Relaxed structures: Cmmm Ta5B6(010) on Fm-3m Cu(111)

6 cells of Ta5B6(010) on 11 of Cu(111), with [001] along [2-31]; the film is strained by +2.8% and −4.5% in the plane and +0.6% along its normal. The learned potential PET-MAD placed the film on the substrate, for up to three pairs of terminations. DFT then relaxed up to 6 Å on each side of the interface, with the rest of the substrate held and the rest of the film rigid, and the same atoms of each slab alone.

The interface (72 B, 66 Cu and 60 Ta atoms), relaxed in r2SCAN+rVV10:
198
Lattice="-1.262 6.5574 0 -8.8338 -2.1858 0 0 0 48" pbc="T T F"
Cu -7.571 -1.462 7.402
Cu -8.833 0.724 7.402
Cu -6.309 0.724 7.402
Cu -3.785 0.724 7.402
Cu -1.261 0.724 7.402
Cu -7.571 2.909 7.402
Cu -5.047 2.909 7.402
Cu -2.523 2.909 7.402
Cu -6.309 5.095 7.402
Cu -3.785 5.095 7.402
Cu -1.261 5.095 7.402
Cu -8.834 -0.734 9.429
Cu -6.31 -0.734 9.429
Cu -3.786 -0.734 9.429
Cu -7.572 1.452 9.429
Cu -5.048 1.452 9.429
Cu -2.524 1.452 9.429
Cu -8.834 3.638 9.429
Cu -6.31 3.638 9.429
Cu -3.786 3.638 9.429
Cu -1.262 3.638 9.429
Cu -2.524 5.824 9.429
Cu -8.829 -2.184 11.462
Cu -7.567 0.002 11.462
Cu -5.043 0.002 11.462
Cu -2.519 0.002 11.462
Cu -8.829 2.188 11.462
Cu -6.305 2.188 11.462
Cu -3.781 2.188 11.462
Cu -1.257 2.188 11.462
Cu -7.567 4.374 11.462
Cu -5.043 4.374 11.462
Cu -2.519 4.374 11.462
Cu -7.559 -1.446 13.514
Cu -8.827 0.725 13.51
Cu -6.293 0.736 13.524
Cu -3.784 0.726 13.514
Cu -1.253 0.725 13.515
Cu -7.566 2.91 13.511
Cu -5.036 2.917 13.526
Cu -2.521 2.917 13.509
Cu -6.312 5.096 13.512
Cu -3.775 5.099 13.523
Cu -1.249 5.109 13.51
Cu -3.801 -0.75 15.546
Cu -2.525 1.444 15.547
Cu -1.255 3.661 15.536
Cu -8.818 -0.748 15.564
Cu -6.291 -0.695 15.584
Cu -7.571 1.434 15.557
Cu -5.022 1.476 15.605
Cu -6.32 3.614 15.562
Cu -3.755 3.644 15.59
Cu -8.813 3.673 15.564
Cu -2.495 5.812 15.576
Cu -2.555 -0.059 17.534
Cu -1.236 2.211 17.517
Cu -8.809 2.267 17.545
Cu -5.081 4.257 17.582
Cu -7.47 4.481 17.627
Cu -7.632 -0.087 17.698
Cu -4.966 0.107 17.679
Cu -6.412 2.071 17.665
Cu -3.7 2.237 17.724
Cu -2.504 4.389 17.739
Cu -1.302 6.529 17.729
B -8.025 1.339 19.184
B -5.102 2.035 19.21
B -2.207 2.79 19.196
B -8.716 4.63 19.209
B -5.771 5.318 19.185
B -2.77 6.042 19.201
Ta -6.274 0.048 20.072
Ta -3.329 0.757 20.056
Ta -0.387 1.524 20.058
Ta -6.902 3.334 20.057
Ta -3.963 4.055 20.069
Ta -1.009 4.783 20.064
B -8.055 1.332 20.925
B -5.114 2.054 20.936
B -2.178 2.775 20.93
B -8.696 4.602 20.936
B -5.75 5.327 20.926
B -2.797 6.066 20.932
B -6.586 1.691 21.917
B -3.644 2.414 21.912
B -0.7 3.148 21.917
B -7.222 4.966 21.92
B -4.273 5.695 21.919
B -1.33 6.427 21.91
Ta -7.746 -0.309 22.651
Ta -4.8 0.408 22.652
Ta -1.856 1.143 22.656
Ta -8.376 2.962 22.655
Ta -5.432 3.696 22.654
Ta -2.487 4.42 22.651
Ta -6.588 1.689 24.469
Ta -3.644 2.418 24.469
Ta -0.699 3.146 24.469
Ta -7.22 4.968 24.469
Ta -4.275 5.696 24.469
Ta -1.33 6.425 24.469
B -7.746 -0.315 25.224
B -4.801 0.413 25.224
B -1.856 1.142 25.224
B -8.377 2.963 25.224
B -5.432 3.692 25.224
B -2.487 4.421 25.224
B -6.273 0.049 26.254
B -3.328 0.778 26.254
B -0.384 1.507 26.254
B -6.904 3.328 26.254
B -3.959 4.057 26.254
B -1.015 4.785 26.254
Ta -8.061 1.324 27.01
Ta -5.117 2.053 27.01
Ta -2.172 2.781 27.01
Ta -8.692 4.603 27.01
Ta -5.748 5.332 27.01
Ta -2.803 6.06 27.01
Ta -6.273 0.05 28.826
Ta -3.329 0.778 28.826
Ta -0.384 1.507 28.826
Ta -6.904 3.328 28.826
Ta -3.96 4.057 28.826
Ta -1.015 4.786 28.826
B -8.061 1.324 29.559
B -5.117 2.053 29.559
B -2.172 2.782 29.559
B -8.692 4.603 29.559
B -5.748 5.332 29.559
B -2.803 6.06 29.559
B -6.589 1.689 30.521
B -3.644 2.417 30.521
B -0.699 3.146 30.521
B -7.22 4.967 30.521
B -4.275 5.696 30.521
B -1.33 6.425 30.521
Ta -7.746 -0.316 31.426
Ta -4.801 0.413 31.426
Ta -1.857 1.141 31.426
Ta -8.377 2.963 31.426
Ta -5.432 3.691 31.426
Ta -2.488 4.42 31.426
B -6.588 1.688 32.33
B -3.644 2.417 32.33
B -0.699 3.145 32.33
B -7.219 4.967 32.33
B -4.275 5.695 32.33
B -1.33 6.424 32.33
B -8.061 1.324 33.293
B -5.116 2.053 33.293
B -2.171 2.781 33.293
B -8.692 4.603 33.293
B -5.747 5.331 33.293
B -2.803 6.06 33.293
Ta -6.274 0.049 34.025
Ta -3.329 0.777 34.025
Ta -0.384 1.506 34.025
Ta -6.904 3.327 34.025
Ta -3.96 4.056 34.025
Ta -1.015 4.785 34.025
Ta -8.061 1.324 35.834
Ta -5.117 2.052 35.834
Ta -2.172 2.781 35.834
Ta -8.692 4.602 35.834
Ta -5.747 5.331 35.834
Ta -2.803 6.059 35.834
B -6.274 0.048 36.583
B -3.329 0.776 36.583
B -0.384 1.505 36.583
B -6.905 3.326 36.583
B -3.96 4.055 36.583
B -1.015 4.784 36.583
B -7.746 -0.317 37.625
B -4.801 0.412 37.625
B -1.856 1.141 37.625
B -8.377 2.962 37.625
B -5.432 3.691 37.625
B -2.487 4.419 37.625
Ta -6.589 1.686 38.334
Ta -3.644 2.415 38.334
Ta -0.7 3.144 38.334
Ta -7.22 4.965 38.334
Ta -4.275 5.694 38.334
Ta -1.331 6.422 38.334
Ta -7.742 -0.317 40.223
Ta -4.798 0.411 40.223
Ta -1.853 1.14 40.223
Ta -8.373 2.962 40.223
Ta -5.429 3.69 40.223
Ta -2.484 4.419 40.223
B -6.586 1.685 40.65
B -3.642 2.414 40.65
B -0.697 3.143 40.65
B -7.217 4.964 40.65
B -4.273 5.693 40.65
B -1.328 6.421 40.65

The strained slab of Cmmm Ta5B6(010) alone (72 B and 60 Ta atoms), relaxed in r2SCAN+rVV10:
132
Lattice="-1.262 6.5574 0 -8.8338 -2.1858 0 0 0 34.56" pbc="T T F"
B -8.061 1.333 6.586
B -5.116 2.061 6.586
B -2.172 2.79 6.586
B -8.692 4.611 6.586
B -5.747 5.34 6.586
B -2.802 6.069 6.586
Ta -6.274 0.058 7.333
Ta -3.329 0.785 7.333
Ta -0.385 1.515 7.333
Ta -6.904 3.336 7.333
Ta -3.96 4.065 7.333
Ta -1.015 4.793 7.333
B -8.061 1.332 8.302
B -5.117 2.061 8.302
B -2.172 2.789 8.302
B -8.692 4.611 8.302
B -5.748 5.34 8.302
B -2.803 6.068 8.302
B -6.589 1.697 9.267
B -3.644 2.425 9.267
B -0.7 3.154 9.267
B -7.22 4.975 9.267
B -4.275 5.704 9.267
B -1.331 6.433 9.267
Ta -7.746 -0.307 9.988
Ta -4.801 0.422 9.989
Ta -1.856 1.15 9.988
Ta -8.377 2.972 9.988
Ta -5.432 3.701 9.988
Ta -2.487 4.429 9.989
Ta -6.589 1.697 11.806
Ta -3.644 2.425 11.806
Ta -0.7 3.154 11.806
Ta -7.22 4.976 11.806
Ta -4.275 5.704 11.806
Ta -1.331 6.433 11.806
B -7.746 -0.308 12.562
B -4.801 0.421 12.562
B -1.857 1.15 12.562
B -8.377 2.971 12.562
B -5.432 3.7 12.562
B -2.488 4.428 12.562
B -6.273 0.057 13.591
B -3.329 0.786 13.591
B -0.384 1.514 13.591
B -6.904 3.336 13.591
B -3.96 4.064 13.591
B -1.015 4.793 13.591
Ta -8.062 1.332 14.347
Ta -5.117 2.061 14.347
Ta -2.172 2.789 14.347
Ta -8.693 4.611 14.347
Ta -5.748 5.339 14.347
Ta -2.803 6.068 14.347
Ta -6.274 0.057 16.163
Ta -3.329 0.786 16.163
Ta -0.385 1.515 16.163
Ta -6.905 3.336 16.163
Ta -3.96 4.065 16.163
Ta -1.016 4.793 16.163
B -8.062 1.332 16.896
B -5.117 2.061 16.896
B -2.172 2.789 16.896
B -8.693 4.611 16.896
B -5.748 5.339 16.896
B -2.803 6.068 16.896
B -6.589 1.696 17.859
B -3.644 2.425 17.859
B -0.7 3.154 17.859
B -7.22 4.975 17.859
B -4.275 5.704 17.859
B -1.331 6.432 17.859
Ta -7.746 -0.308 18.763
Ta -4.802 0.42 18.763
Ta -1.857 1.149 18.763
Ta -8.377 2.971 18.763
Ta -5.433 3.699 18.763
Ta -2.488 4.428 18.763
B -6.589 1.696 19.667
B -3.644 2.424 19.667
B -0.7 3.153 19.667
B -7.22 4.974 19.667
B -4.275 5.703 19.667
B -1.331 6.432 19.667
B -8.061 1.332 20.63
B -5.117 2.06 20.63
B -2.172 2.789 20.63
B -8.692 4.61 20.63
B -5.747 5.339 20.63
B -2.803 6.068 20.63
Ta -6.274 0.056 21.362
Ta -3.329 0.785 21.362
Ta -0.385 1.514 21.362
Ta -6.905 3.335 21.362
Ta -3.96 4.064 21.362
Ta -1.016 4.792 21.362
Ta -8.062 1.331 23.172
Ta -5.117 2.06 23.172
Ta -2.172 2.788 23.172
Ta -8.693 4.61 23.172
Ta -5.748 5.339 23.172
Ta -2.803 6.067 23.172
B -6.274 0.055 23.921
B -3.329 0.784 23.921
B -0.385 1.513 23.921
B -6.905 3.334 23.921
B -3.96 4.063 23.921
B -1.016 4.791 23.921
B -7.746 -0.309 24.962
B -4.801 0.42 24.962
B -1.857 1.148 24.962
B -8.377 2.97 24.962
B -5.432 3.698 24.962
B -2.488 4.427 24.962
Ta -6.589 1.694 25.672
Ta -3.644 2.423 25.672
Ta -0.7 3.151 25.672
Ta -7.22 4.973 25.672
Ta -4.276 5.702 25.672
Ta -1.331 6.43 25.672
Ta -7.743 -0.31 27.56
Ta -4.798 0.419 27.56
Ta -1.854 1.148 27.56
Ta -8.374 2.969 27.56
Ta -5.429 3.698 27.56
Ta -2.485 4.426 27.56
B -6.587 1.693 27.988
B -3.642 2.422 27.988
B -0.698 3.15 27.988
B -7.218 4.972 27.988
B -4.273 5.7 27.988
B -1.329 6.429 27.988

The interface (72 B, 66 Cu and 60 Ta atoms), relaxed in r2SCAN+rVV10:
198
Lattice="-1.262 6.5574 0 -8.8338 -2.1858 0 0 0 48" pbc="T T F"
Cu -7.571 -1.462 7.438
Cu -8.833 0.724 7.438
Cu -6.309 0.724 7.438
Cu -3.785 0.724 7.438
Cu -1.261 0.724 7.438
Cu -7.571 2.909 7.438
Cu -5.047 2.909 7.438
Cu -2.523 2.909 7.438
Cu -6.309 5.095 7.438
Cu -3.785 5.095 7.438
Cu -1.261 5.095 7.438
Cu -8.834 -0.734 9.465
Cu -6.31 -0.734 9.465
Cu -3.786 -0.734 9.465
Cu -7.572 1.452 9.465
Cu -5.048 1.452 9.465
Cu -2.524 1.452 9.465
Cu -8.834 3.638 9.465
Cu -6.31 3.638 9.465
Cu -3.786 3.638 9.465
Cu -1.262 3.638 9.465
Cu -2.524 5.824 9.465
Cu -8.829 -2.184 11.498
Cu -7.567 0.002 11.498
Cu -5.043 0.002 11.498
Cu -2.519 0.002 11.498
Cu -8.829 2.188 11.498
Cu -6.305 2.188 11.498
Cu -3.781 2.188 11.498
Cu -1.257 2.188 11.498
Cu -7.567 4.374 11.498
Cu -5.043 4.374 11.498
Cu -2.519 4.374 11.498
Cu -6.303 0.721 13.55
Cu -3.77 0.732 13.541
Cu -1.262 0.723 13.54
Cu -7.562 2.91 13.539
Cu -5.045 2.91 13.544
Cu -1.249 5.096 13.549
Cu -7.567 -1.46 13.559
Cu -8.833 0.727 13.563
Cu -2.516 2.921 13.567
Cu -6.305 5.108 13.557
Cu -3.787 5.094 13.553
Cu -8.866 -0.757 15.597
Cu -6.313 -0.743 15.627
Cu -3.774 -0.694 15.605
Cu -5.025 1.433 15.575
Cu -7.557 1.453 15.591
Cu -2.505 1.467 15.611
Cu -8.797 3.622 15.597
Cu -3.816 3.616 15.615
Cu -6.312 3.653 15.588
Cu -1.252 3.661 15.643
Cu -2.52 5.801 15.572
Cu -7.661 -0.029 17.584
Cu -2.384 0.067 17.647
Cu -6.217 2.227 17.574
Cu -5.075 4.504 17.61
Cu -1.236 6.428 17.598
Cu -5.136 -0.003 17.709
Cu -3.797 2.068 17.708
Cu -8.74 2.204 17.714
Cu -1.246 2.304 17.719
Cu -2.658 4.311 17.652
Cu -7.571 4.375 17.762
B -8.438 0.733 19.373
B -5.441 1.45 19.369
B -2.523 2.184 19.398
B -9.009 3.991 19.384
B -6.133 4.75 19.388
B -3.154 5.462 19.378
Ta -0.729 0.902 19.95
Ta -6.628 -0.539 19.986
Ta -3.679 0.177 19.974
Ta -7.25 2.722 19.982
Ta -4.315 3.467 19.951
Ta -1.367 4.189 19.978
Ta -8.414 0.726 21.799
Ta -5.464 1.457 21.798
Ta -2.522 2.184 21.798
Ta -9.041 4.006 21.8
Ta -6.1 4.735 21.801
Ta -3.154 5.463 21.797
B -6.625 -0.544 22.508
B -3.678 0.179 22.502
B -0.735 0.908 22.502
B -7.254 2.728 22.507
B -4.31 3.461 22.502
B -1.367 4.19 22.503
B -8.097 -0.912 23.495
B -5.151 -0.182 23.494
B -2.207 0.543 23.493
B -8.727 2.365 23.494
B -5.782 3.095 23.495
B -2.838 3.826 23.493
Ta -6.939 1.092 24.413
Ta -3.994 1.821 24.41
Ta -1.051 2.549 24.41
Ta -7.571 4.37 24.408
Ta -4.626 5.099 24.412
Ta -1.681 5.827 24.412
B -8.096 -0.912 25.299
B -5.152 -0.183 25.299
B -2.207 0.545 25.299
B -8.727 2.367 25.299
B -5.782 3.095 25.299
B -2.838 3.824 25.299
B -6.624 -0.547 26.262
B -3.679 0.181 26.262
B -0.735 0.91 26.262
B -7.255 2.731 26.262
B -4.31 3.46 26.262
B -1.366 4.188 26.262
Ta -8.412 0.727 26.994
Ta -5.468 1.456 26.994
Ta -2.523 2.185 26.994
Ta -9.043 4.006 26.994
Ta -6.099 4.735 26.994
Ta -3.154 5.463 26.994
Ta -6.624 -0.547 28.811
Ta -3.679 0.182 28.811
Ta -0.735 0.911 28.811
Ta -7.255 2.732 28.811
Ta -4.31 3.461 28.811
Ta -1.366 4.189 28.811
B -8.412 0.728 29.567
B -5.467 1.456 29.567
B -2.523 2.185 29.567
B -9.043 4.006 29.567
B -6.098 4.735 29.567
B -3.154 5.464 29.567
B -6.939 1.092 30.597
B -3.995 1.821 30.597
B -1.05 2.55 30.597
B -7.57 4.371 30.597
B -4.626 5.1 30.597
B -1.681 5.828 30.597
Ta -8.097 -0.912 31.352
Ta -5.152 -0.183 31.352
Ta -2.207 0.546 31.352
Ta -8.728 2.367 31.352
Ta -5.783 3.096 31.352
Ta -2.838 3.824 31.352
Ta -6.94 1.093 33.168
Ta -3.995 1.821 33.168
Ta -1.051 2.55 33.168
Ta -7.571 4.371 33.168
Ta -4.626 5.1 33.168
Ta -1.681 5.829 33.168
B -8.097 -0.911 33.902
B -5.152 -0.183 33.902
B -2.207 0.546 33.902
B -8.728 2.367 33.902
B -5.783 3.096 33.902
B -2.838 3.824 33.902
B -6.624 -0.547 34.864
B -3.679 0.181 34.864
B -0.735 0.91 34.864
B -7.255 2.732 34.864
B -4.31 3.46 34.864
B -1.366 4.189 34.864
Ta -8.412 0.727 35.769
Ta -5.468 1.456 35.769
Ta -2.523 2.184 35.769
Ta -9.043 4.006 35.769
Ta -6.099 4.734 35.769
Ta -3.154 5.463 35.769
B -6.624 -0.548 36.656
B -3.679 0.18 36.656
B -0.735 0.909 36.656
B -7.255 2.731 36.656
B -4.31 3.459 36.656
B -1.365 4.188 36.656
B -8.095 -0.912 37.651
B -5.151 -0.183 37.651
B -2.206 0.545 37.651
B -8.726 2.367 37.651
B -5.782 3.095 37.651
B -2.837 3.824 37.651
Ta -6.938 1.092 38.324
Ta -3.994 1.82 38.324
Ta -1.049 2.549 38.324
Ta -7.569 4.37 38.324
Ta -4.625 5.099 38.324
Ta -1.68 5.828 38.324
Ta -8.091 -0.912 40.217
Ta -5.146 -0.183 40.217
Ta -2.202 0.546 40.217
Ta -8.722 2.367 40.217
Ta -5.777 3.096 40.217
Ta -2.833 3.824 40.217
B -6.934 1.091 40.639
B -3.99 1.82 40.639
B -1.045 2.549 40.639
B -7.565 4.37 40.639
B -4.621 5.099 40.639
B -1.676 5.827 40.639

The strained slab of Cmmm Ta5B6(010) alone (72 B and 60 Ta atoms), relaxed in r2SCAN+rVV10:
132
Lattice="-1.262 6.5574 0 -8.8338 -2.1858 0 0 0 34.56" pbc="T T F"
B -8.413 0.732 6.647
B -5.469 1.461 6.647
B -2.524 2.189 6.647
B -9.044 4.011 6.647
B -6.099 4.739 6.647
B -3.155 5.468 6.647
Ta -6.625 -0.543 7.088
Ta -3.681 0.186 7.088
Ta -0.736 0.914 7.088
Ta -7.256 2.736 7.088
Ta -4.312 3.464 7.088
Ta -1.367 4.193 7.088
Ta -8.413 0.732 9.008
Ta -5.469 1.461 9.008
Ta -2.524 2.189 9.008
Ta -9.044 4.011 9.008
Ta -6.1 4.739 9.008
Ta -3.155 5.468 9.008
B -6.625 -0.543 9.676
B -3.681 0.186 9.676
B -0.736 0.914 9.676
B -7.256 2.736 9.676
B -4.312 3.464 9.676
B -1.367 4.193 9.676
B -8.098 -0.907 10.68
B -5.153 -0.179 10.68
B -2.209 0.55 10.68
B -8.729 2.371 10.68
B -5.784 3.1 10.68
B -2.84 3.829 10.68
Ta -6.941 1.096 11.603
Ta -3.997 1.825 11.603
Ta -1.052 2.554 11.603
Ta -7.572 4.375 11.603
Ta -4.628 5.104 11.603
Ta -1.683 5.832 11.603
B -8.098 -0.907 12.491
B -5.153 -0.179 12.491
B -2.209 0.55 12.491
B -8.729 2.371 12.491
B -5.784 3.1 12.491
B -2.84 3.829 12.491
B -6.626 -0.543 13.454
B -3.681 0.186 13.454
B -0.737 0.914 13.454
B -7.257 2.736 13.454
B -4.312 3.465 13.454
B -1.367 4.193 13.454
Ta -8.414 0.732 14.186
Ta -5.469 1.461 14.186
Ta -2.525 2.189 14.186
Ta -9.045 4.011 14.186
Ta -6.1 4.739 14.186
Ta -3.156 5.468 14.186
Ta -6.626 -0.542 16.003
Ta -3.681 0.187 16.003
Ta -0.737 0.915 16.003
Ta -7.257 2.737 16.003
Ta -4.312 3.465 16.003
Ta -1.367 4.194 16.003
B -8.414 0.732 16.759
B -5.469 1.461 16.759
B -2.525 2.189 16.759
B -9.045 4.011 16.759
B -6.1 4.74 16.759
B -3.155 5.468 16.759
B -6.941 1.097 17.788
B -3.997 1.826 17.788
B -1.052 2.554 17.788
B -7.572 4.376 17.788
B -4.628 5.104 17.788
B -1.683 5.833 17.788
Ta -8.098 -0.907 18.544
Ta -5.154 -0.178 18.544
Ta -2.209 0.55 18.544
Ta -8.729 2.372 18.544
Ta -5.785 3.1 18.544
Ta -2.84 3.829 18.544
Ta -6.941 1.097 20.36
Ta -3.997 1.826 20.36
Ta -1.052 2.554 20.36
Ta -7.572 4.376 20.36
Ta -4.628 5.104 20.36
Ta -1.683 5.833 20.36
B -8.098 -0.907 21.093
B -5.154 -0.178 21.093
B -2.209 0.55 21.093
B -8.729 2.372 21.093
B -5.785 3.1 21.093
B -2.84 3.829 21.093
B -6.626 -0.542 22.056
B -3.681 0.186 22.056
B -0.737 0.915 22.056
B -7.257 2.736 22.056
B -4.312 3.465 22.056
B -1.368 4.193 22.056
Ta -8.414 0.732 22.96
Ta -5.47 1.46 22.96
Ta -2.525 2.189 22.96
Ta -9.045 4.01 22.96
Ta -6.101 4.739 22.96
Ta -3.156 5.468 22.96
B -6.625 -0.543 23.848
B -3.681 0.185 23.848
B -0.736 0.914 23.848
B -7.256 2.735 23.848
B -4.312 3.464 23.848
B -1.367 4.192 23.848
B -8.097 -0.907 24.843
B -5.152 -0.179 24.843
B -2.208 0.55 24.843
B -8.728 2.371 24.843
B -5.783 3.1 24.843
B -2.839 3.828 24.843
Ta -6.94 1.096 25.516
Ta -3.995 1.825 25.516
Ta -1.051 2.554 25.516
Ta -7.571 4.375 25.516
Ta -4.626 5.104 25.516
Ta -1.682 5.832 25.516
Ta -8.093 -0.907 27.409
Ta -5.148 -0.178 27.409
Ta -2.203 0.55 27.409
Ta -8.723 2.372 27.409
Ta -5.779 3.1 27.409
Ta -2.834 3.829 27.409
B -6.936 1.096 27.831
B -3.992 1.825 27.831
B -1.047 2.553 27.831
B -7.567 4.375 27.831
B -4.623 5.103 27.831
B -1.678 5.832 27.831

The interface (72 B, 66 Cu and 60 Ta atoms), relaxed in r2SCAN+rVV10:
198
Lattice="-1.262 6.5574 0 -8.8338 -2.1858 0 0 0 48" pbc="T T F"
Cu -7.571 -1.462 7.282
Cu -8.833 0.724 7.282
Cu -6.309 0.724 7.282
Cu -3.785 0.724 7.282
Cu -1.261 0.724 7.282
Cu -7.571 2.909 7.282
Cu -5.047 2.909 7.282
Cu -2.523 2.909 7.282
Cu -6.309 5.095 7.282
Cu -3.785 5.095 7.282
Cu -1.261 5.095 7.282
Cu -8.834 -0.734 9.31
Cu -6.31 -0.734 9.31
Cu -3.786 -0.734 9.31
Cu -7.572 1.452 9.31
Cu -5.048 1.452 9.31
Cu -2.524 1.452 9.31
Cu -8.834 3.638 9.31
Cu -6.31 3.638 9.31
Cu -3.786 3.638 9.31
Cu -1.262 3.638 9.31
Cu -2.524 5.824 9.31
Cu -8.829 -2.184 11.342
Cu -7.567 0.002 11.342
Cu -5.043 0.002 11.342
Cu -2.519 0.002 11.342
Cu -8.829 2.188 11.342
Cu -6.305 2.188 11.342
Cu -3.781 2.188 11.342
Cu -1.257 2.188 11.342
Cu -7.567 4.374 11.342
Cu -5.043 4.374 11.342
Cu -2.519 4.374 11.342
Cu -7.566 -1.46 13.403
Cu -8.832 0.728 13.409
Cu -6.303 0.72 13.394
Cu -3.769 0.731 13.386
Cu -1.261 0.723 13.385
Cu -7.561 2.91 13.385
Cu -5.045 2.91 13.389
Cu -2.515 2.921 13.412
Cu -6.304 5.108 13.403
Cu -3.786 5.093 13.399
Cu -1.248 5.095 13.393
Cu -8.865 -0.755 15.44
Cu -5.027 1.432 15.42
Cu -7.555 1.454 15.439
Cu -8.796 3.621 15.439
Cu -6.311 3.654 15.434
Cu -2.52 5.8 15.418
Cu -6.314 -0.747 15.47
Cu -3.773 -0.695 15.454
Cu -2.503 1.465 15.456
Cu -3.818 3.614 15.46
Cu -1.251 3.657 15.489
Cu -7.657 -0.023 17.429
Cu -6.21 2.237 17.426
Cu -10.063 4.253 17.438
Cu -5.145 -0.006 17.55
Cu -2.38 0.065 17.498
Cu -3.794 2.059 17.549
Cu -2.655 4.308 17.493
Cu -5.071 4.51 17.466
Cu -8.748 2.202 17.561
Cu -1.245 2.298 17.573
Cu -7.572 4.367 17.611
B -8.455 0.71 19.217
B -5.455 1.423 19.214
B -2.533 2.156 19.242
B -9.019 3.963 19.226
B -6.148 4.723 19.234
B -3.169 5.436 19.222
Ta -6.641 -0.561 19.834
Ta -3.693 0.149 19.818
Ta -0.743 0.874 19.8
Ta -7.265 2.692 19.833
Ta -4.328 3.44 19.797
Ta -1.38 4.167 19.825
Ta -8.428 0.699 21.646
Ta -5.477 1.431 21.645
Ta -2.535 2.158 21.643
Ta -9.054 3.98 21.646
Ta -6.113 4.707 21.646
Ta -3.167 5.437 21.643
B -6.638 -0.571 22.379
B -3.692 0.153 22.374
B -0.748 0.881 22.374
B -7.267 2.701 22.379
B -4.323 3.435 22.373
B -1.38 4.164 22.375
B -8.11 -0.938 23.427
B -5.164 -0.208 23.425
B -2.22 0.516 23.423
B -8.741 2.339 23.425
B -5.795 3.068 23.427
B -2.851 3.8 23.423
Ta -6.953 1.065 24.182
Ta -4.007 1.796 24.179
Ta -1.065 2.521 24.179
Ta -7.584 4.344 24.178
Ta -4.639 5.071 24.181
Ta -1.694 5.803 24.181
Ta -8.109 -0.938 25.992
Ta -5.165 -0.21 25.992
Ta -2.22 0.519 25.992
Ta -8.74 2.34 25.992
Ta -5.796 3.069 25.992
Ta -2.851 3.798 25.992
B -6.953 1.065 26.725
B -4.008 1.794 26.725
B -1.063 2.522 26.725
B -7.584 4.344 26.725
B -4.639 5.072 26.725
B -1.694 5.801 26.725
B -8.425 0.701 27.687
B -5.48 1.429 27.687
B -2.535 2.158 27.687
B -9.056 3.979 27.687
B -6.111 4.708 27.687
B -3.167 5.437 27.687
Ta -6.637 -0.575 28.592
Ta -3.693 0.153 28.592
Ta -0.748 0.882 28.592
Ta -7.268 2.704 28.592
Ta -4.324 3.432 28.592
Ta -1.379 4.161 28.592
B -8.424 0.7 29.496
B -5.48 1.429 29.496
B -2.535 2.157 29.496
B -9.055 3.979 29.496
B -6.111 4.707 29.496
B -3.166 5.436 29.496
B -6.952 1.065 30.458
B -4.008 1.793 30.458
B -1.063 2.522 30.458
B -7.583 4.343 30.458
B -4.639 5.072 30.458
B -1.694 5.801 30.458
Ta -8.11 -0.939 31.191
Ta -5.165 -0.211 31.191
Ta -2.22 0.518 31.191
Ta -8.741 2.34 31.191
Ta -5.796 3.068 31.191
Ta -2.851 3.797 31.191
Ta -6.952 1.065 33.007
Ta -4.008 1.794 33.007
Ta -1.063 2.523 33.007
Ta -7.583 4.344 33.007
Ta -4.639 5.073 33.007
Ta -1.694 5.801 33.007
B -8.109 -0.939 33.763
B -5.165 -0.21 33.763
B -2.22 0.518 33.763
B -8.74 2.34 33.763
B -5.796 3.069 33.763
B -2.851 3.797 33.763
B -6.637 -0.574 34.793
B -3.692 0.154 34.793
B -0.748 0.883 34.793
B -7.268 2.704 34.793
B -4.323 3.433 34.793
B -1.379 4.162 34.793
Ta -8.425 0.701 35.549
Ta -5.48 1.429 35.549
Ta -2.536 2.158 35.549
Ta -9.056 3.979 35.549
Ta -6.111 4.708 35.549
Ta -3.167 5.436 35.549
Ta -6.637 -0.574 37.369
Ta -3.693 0.154 37.369
Ta -0.748 0.883 37.369
Ta -7.268 2.704 37.369
Ta -4.324 3.433 37.369
Ta -1.379 4.162 37.369
B -8.426 0.7 38.109
B -5.481 1.428 38.109
B -2.537 2.157 38.109
B -9.057 3.978 38.109
B -6.113 4.707 38.109
B -3.168 5.435 38.109
B -6.954 1.063 39.049
B -4.009 1.792 39.049
B -1.065 2.52 39.049
B -7.585 4.342 39.049
B -4.64 5.071 39.049
B -1.696 5.799 39.049
Ta -8.11 -0.939 40.035
Ta -5.165 -0.21 40.035
Ta -2.22 0.518 40.035
Ta -8.741 2.34 40.035
Ta -5.796 3.068 40.035
Ta -2.852 3.797 40.035
B -6.95 1.066 40.781
B -4.005 1.794 40.781
B -1.061 2.523 40.781
B -7.581 4.345 40.781
B -4.636 5.073 40.781
B -1.692 5.802 40.781
